Relaxed structures from a DFT study of an O vacancy holding one H in amorphous In-Ga-Zn oxide (In:Ga:Zn = 2:1:3)

They can include metastable forms and reference structures, such as a clean host or a free molecule. Learned potentials proposed many of the starting structures, and made any amorphous part.

A periodic cell (Ga12HIn24O89Zn36, charge +1), relaxed in HSE06:
162
Lattice="12.5641 0 0 0 12.5641 0 0 0 12.5641" pbc="T T T"
O 1.93 10.01 0.041
In 9.714 1.541 0.092
O 8.54 10.221 0.096
O 2.722 2.049 0.246
Zn 5.48 7.086 0.179
O 3.72 4.857 0.415
O 10.305 5.606 0.506
O 0.878 6.901 0.484
Zn 4.074 9.834 0.505
In 0.289 8.868 0.735
Ga 0.877 2.193 0.825
O 5.784 2.288 0.848
O 6.563 5.566 0.763
Zn 2.671 6.377 0.863
O 3.805 11.942 0.91
O 0.669 0.359 1.023
O 3.905 7.923 0.951
O 11.506 2.514 1.071
O 8.657 3.136 1.143
Zn 1.896 11.519 1.324
O 6.949 8.246 1.395
Ga 11.574 12.287 1.441
In 5.234 4.176 1.678
O 11.745 10.44 1.708
O 9.808 0.223 1.824
O 6.921 11.748 1.778
Zn 8.815 11.118 1.852
Zn 6.567 1.111 2.113
Ga 10.497 6.14 2.255
O 11.337 7.836 2.338
Zn 6.508 9.877 2.359
O 1.133 2.775 2.73
O 1.566 8.776 2.738
O 4.568 9.95 2.734
Zn 11.711 3.396 2.778
In 7.124 6.657 2.835
Zn 4.139 11.917 2.827
O 8.904 5.611 2.911
O 2.407 6.082 2.853
Ga 8.438 3.554 2.967
O 11.901 5.281 3.071
O 5.109 6.302 3.058
In 3.721 7.849 3.066
Ga 11.008 9.472 3.147
In 0.587 6.937 3.189
O 6.726 4.19 3.259
Zn 2.257 4.26 3.418
O 9.265 9.915 3.35
O 2.17 11.795 3.362
O 11.856 0.288 3.506
O 7.865 1.665 3.454
O 4.087 3.533 3.532
Zn 9.915 1.16 3.572
O 5.287 0.592 3.731
O 10.096 3.117 3.877
In 1.129 1.047 3.975
In 1.653 9.985 4.417
O 6.878 10.504 4.361
Zn 5.342 4.898 4.465
Ga 4.534 2.058 4.564
O 12.022 10.04 4.622
In 7.358 12.533 4.594
O 7.113 7.828 4.685
Zn 5.006 10.043 4.693
Ga 8.371 9.204 4.911
O 3.487 8.768 4.987
Zn 11.207 11.794 5.084
O 9.426 12.533 5.057
O 0.284 7.39 5.191
O 9.912 7.958 5.162
O 2.85 1.506 5.254
O 1.608 4.872 5.356
O 0.029 2.291 5.753
Zn 10.831 3.286 5.754
O 7.876 5.344 5.752
O 5.744 2.591 5.853
Ga 0.127 5.797 6.016
Ga 9.36 6.413 5.988
Zn 1.775 3.015 6.146
O 4.942 5.774 6.053
Zn 11.579 8.667 6.076
O 10.897 5.307 6.32
O 2.039 10.671 6.334
O 4.662 11.11 6.314
In 7.596 3.469 6.388
Zn 3.138 5.624 6.509
In 6.477 7.006 6.64
O 8.318 9.961 6.64
O 7.299 0.105 6.676
Zn 3.147 12.459 6.659
O 9.407 2.578 6.858
Zn 9.387 0.514 7.004
O 11.449 12.277 6.958
In 3.609 9.305 7.129
In 6.53 10.76 7.206
H 10.757 9.669 7.282
Zn 6.091 1.327 7.409
O 8.484 7.281 7.448
O 2.825 3.9 7.509
Zn 12.382 1.42 7.563
O 5.647 8.775 7.584
O 0.384 8.909 7.578
In 0.426 11.055 7.661
O 1.583 0.336 7.758
O 0.491 6.033 7.859
O 3.096 7.217 7.863
O 4.395 0.796 8.094
O 7.015 2.822 8.322
Ga 1.343 7.589 8.368
In 9.305 9.206 8.367
O 12.114 3.596 8.596
O 6.202 5.969 8.72
In 3.877 2.63 8.766
Zn 1.359 4.291 8.843
In 11.119 5.491 8.779
O 9.288 0.771 9
O 9.145 4.863 9.03
O 3.687 10.028 9.183
O 6.412 11.313 9.245
In 9.042 2.795 9.313
O 10.529 7.614 9.294
In 8.084 6.671 9.444
O 12.258 1.021 9.536
Zn 6.423 4.208 9.541
In 4.181 6.187 9.564
Zn 1.583 0.671 9.702
O 0.21 10.75 9.735
Zn 4.629 12.11 9.679
O 9.709 10.773 9.828
O 2.161 2.555 9.87
O 7.717 8.714 9.873
Zn 11.909 8.946 9.857
In 5.675 9.264 9.92
Zn 8.137 12.059 9.9
O 4.559 4.087 10.049
Zn 10.995 12.28 9.99
O 1.241 8.153 10.129
O 2.273 5.457 10.222
Zn 12.148 2.727 10.375
In 2.079 10.183 10.535
O 2.857 12.208 10.735
O 11.757 5.631 10.779
O 5.02 7.5 10.868
O 5.019 1.164 10.97
O 7.428 3.429 11.037
O 10.263 2.887 11.103
Zn 0.89 6.47 11.17
In 2.792 3.745 11.52
O 8.512 6.7 11.505
Zn 10.528 7.004 11.501
O 7.784 0.569 11.706
Ga 6.511 1.957 11.747
O 11.325 8.806 11.81
O 5.472 10.285 11.776
Zn 10.222 10.45 11.768
O 0.668 3.463 11.975
O 10.86 12.32 12.07
Ga 3.659 0.643 12.155
Zn 7.94 8.46 12.202
Zn 11.453 4.239 12.33
Zn 6.899 11.412 12.383
In 8.315 4.812 12.51
